Relaxed structures: PbO2

In PbO2, one Pb atom in 8 was replaced by Cu, Te or Au. All runs used one cell of 24 atoms, in which the atoms and the lattice relaxed.

Cu substituting for Pb in PbO2 (Pa-3), 1 in 8, spin-polarized, relaxed in r2SCAN (our DFT code):
{"group": "R-3", "cell": {"a": 7.448, "c": 18.533}, "sites": [["Cu", "3a", 0, 0, 0], ["O", "6c", 0, 0, 0.1777], ["O", "6c", 0, 0, 0.3327], ["O", "18f", 0.0427, 0.79, 0.9462], ["O", "18f", 0.0505, 0.5954, 0.1116], ["Pb", "3b", 0, 0, 0.5], ["Pb", "9d", 0, 0.5, 0.5], ["Pb", "9e", 0, 0.5, 0]]}

Cu substituting for Pb in PbO2 (Pa-3), 1 in 8, spin-polarized, relaxed in PBEsol (our DFT code):
{"group": "R-3", "cell": {"a": 7.457, "c": 18.562}, "sites": [["Cu", "3a", 0, 0, 0], ["O", "6c", 0, 0, 0.1786], ["O", "6c", 0, 0, 0.334], ["O", "18f", 0.0416, 0.7906, 0.9464], ["O", "18f", 0.0476, 0.5891, 0.1122], ["Pb", "3b", 0, 0, 0.5], ["Pb", "9d", 0, 0.5, 0.5], ["Pb", "9e", 0, 0.5, 0]]}

Cu substituting for Pb in PbO2 (Pa-3), 1 in 8, spin-polarized, relaxed in r2SCAN+rVV10 (our DFT code):
{"group": "R-3", "cell": {"a": 7.423, "c": 18.468}, "sites": [["Cu", "3a", 0, 0, 0], ["O", "6c", 0, 0, 0.1782], ["O", "6c", 0, 0, 0.3327], ["O", "18f", 0.0416, 0.7897, 0.9461], ["O", "18f", 0.0505, 0.5955, 0.1116], ["Pb", "3b", 0, 0, 0.5], ["Pb", "9d", 0, 0.5, 0.5], ["Pb", "9e", 0, 0.5, 0]]}

Cu substituting for Pb in PbO2 (Pa-3), 1 in 8, spin-polarized, relaxed in HSE03 (our DFT code):
{"group": "R-3", "cell": {"a": 7.424, "c": 18.333}, "sites": [["Cu", "3a", 0, 0, 0], ["O", "6c", 0, 0, 0.177], ["O", "6c", 0, 0, 0.3327], ["O", "18f", 0.0454, 0.7879, 0.9458], ["O", "18f", 0.0535, 0.6035, 0.1113], ["Pb", "3b", 0, 0, 0.5], ["Pb", "9d", 0, 0.5, 0.5], ["Pb", "9e", 0, 0.5, 0]]}

Cu substituting for Pb in PbO2 (Pa-3), 1 in 8, spin-polarized, relaxed in HSE06 (our DFT code):
{"group": "R-3", "cell": {"a": 7.414, "c": 18.31}, "sites": [["Cu", "3a", 0, 0, 0], ["O", "6c", 0, 0, 0.177], ["O", "6c", 0, 0, 0.3327], ["O", "18f", 0.0457, 0.7881, 0.9458], ["O", "18f", 0.0535, 0.6034, 0.1113], ["Pb", "3b", 0, 0, 0.5], ["Pb", "9d", 0, 0.5, 0.5], ["Pb", "9e", 0, 0.5, 0]]}

Te substituting for Pb in PbO2 (Pa-3), 1 in 8, relaxed in r2SCAN (our DFT code):
{"group": "R-3", "cell": {"a": 7.511, "c": 19.167}, "sites": [["O", "6c", 0, 0, 0.1743], ["O", "6c", 0, 0, 0.3277], ["O", "18f", 0.0387, 0.7987, 0.9465], ["O", "18f", 0.0489, 0.5899, 0.1102], ["Pb", "3b", 0, 0, 0.5], ["Pb", "9d", 0, 0.5, 0.5], ["Pb", "9e", 0, 0.5, 0], ["Te", "3a", 0, 0, 0]]}

Te substituting for Pb in PbO2 (Pa-3), 1 in 8, relaxed in PBEsol (our DFT code):
{"group": "R-3", "cell": {"a": 7.519, "c": 19.171}, "sites": [["O", "6c", 0, 0, 0.1742], ["O", "6c", 0, 0, 0.3287], ["O", "18f", 0.0395, 0.7978, 0.9464], ["O", "18f", 0.0465, 0.5858, 0.1108], ["Pb", "3b", 0, 0, 0.5], ["Pb", "9d", 0, 0.5, 0.5], ["Pb", "9e", 0, 0.5, 0], ["Te", "3a", 0, 0, 0]]}

Te substituting for Pb in PbO2 (Pa-3), 1 in 8, relaxed in r2SCAN+rVV10 (our DFT code):
{"group": "R-3", "cell": {"a": 7.487, "c": 19.094}, "sites": [["O", "6c", 0, 0, 0.1745], ["O", "6c", 0, 0, 0.3274], ["O", "18f", 0.0375, 0.7977, 0.9464], ["O", "18f", 0.0491, 0.5906, 0.1102], ["Pb", "3b", 0, 0, 0.5], ["Pb", "9d", 0, 0.5, 0.5], ["Pb", "9e", 0, 0.5, 0], ["Te", "3a", 0, 0, 0]]}

Te substituting for Pb in PbO2 (Pa-3), 1 in 8, relaxed in HSE06 (VASP):
{"group": "R-3", "cell": {"a": 7.479, "c": 19.06}, "sites": [["O", "6c", 0, 0, 0.1739], ["O", "6c", 0, 0, 0.3272], ["O", "18f", 0.0384, 0.7987, 0.9467], ["O", "18f", 0.0503, 0.5923, 0.1095], ["Pb", "3b", 0, 0, 0.5], ["Pb", "9d", 0, 0.5, 0.5], ["Pb", "9e", 0, 0.5, 0], ["Te", "3a", 0, 0, 0]]}

Au substituting for Pb in PbO2 (Pa-3), 1 in 8, relaxed in r2SCAN (our DFT code):
{"group": "R-3", "cell": {"a": 7.495, "c": 18.839}, "sites": [["Au", "3a", 0, 0, 0], ["O", "6c", 0, 0, 0.1735], ["O", "6c", 0, 0, 0.3304], ["O", "18f", 0.0446, 0.2559, 0.9465], ["O", "18f", 0.0492, 0.4562, 0.1112], ["Pb", "3b", 0, 0, 0.5], ["Pb", "9d", 0, 0.5, 0.5], ["Pb", "9e", 0, 0.5, 0]]}

Au substituting for Pb in PbO2 (Pa-3), 1 in 8, relaxed in PBEsol (our DFT code):
{"group": "R-3", "cell": {"a": 7.497, "c": 18.872}, "sites": [["Au", "3a", 0, 0, 0], ["O", "6c", 0, 0, 0.1738], ["O", "6c", 0, 0, 0.3316], ["O", "18f", 0.0462, 0.5861, 0.1119], ["O", "18f", 0.047, 0.7913, 0.9469], ["Pb", "3b", 0, 0, 0.5], ["Pb", "9d", 0, 0.5, 0.5], ["Pb", "9e", 0, 0.5, 0]]}

Au substituting for Pb in PbO2 (Pa-3), 1 in 8, relaxed in vdW-DF3-opt1 (Quantum ESPRESSO):
{"group": "R-3", "cell": {"a": 7.489, "c": 18.814}, "sites": [["Au", "3a", 0, 0, 0], ["O", "6c", 0, 0, 0.1742], ["O", "6c", 0, 0, 0.3308], ["O", "18f", 0.0432, 0.7876, 0.9462], ["O", "18f", 0.0478, 0.5903, 0.1116], ["Pb", "3b", 0, 0, 0.5], ["Pb", "9d", 0, 0.5, 0.5], ["Pb", "9e", 0, 0.5, 0]]}

Au substituting for Pb in PbO2 (Pa-3), 1 in 8, relaxed in r2SCAN+rVV10 (our DFT code):
{"group": "R-3", "cell": {"a": 7.472, "c": 18.763}, "sites": [["Au", "3a", 0, 0, 0], ["O", "6c", 0, 0, 0.1738], ["O", "6c", 0, 0, 0.3303], ["O", "18f", 0.0433, 0.7878, 0.9463], ["O", "18f", 0.0494, 0.5936, 0.1112], ["Pb", "3b", 0, 0, 0.5], ["Pb", "9d", 0, 0.5, 0.5], ["Pb", "9e", 0, 0.5, 0]]}

Au substituting for Pb in PbO2 (Pa-3), 1 in 8, relaxed in HSE06 (VASP):
{"group": "R-3", "cell": {"a": 7.456, "c": 18.731}, "sites": [["Au", "3a", 0, 0, 0], ["O", "6c", 0, 0, 0.1735], ["O", "6c", 0, 0, 0.3299], ["O", "18f", 0.0445, 0.7886, 0.9465], ["O", "18f", 0.0507, 0.5964, 0.1109], ["Pb", "3b", 0, 0, 0.5], ["Pb", "9d", 0, 0.5, 0.5], ["Pb", "9e", 0, 0.5, 0]]}
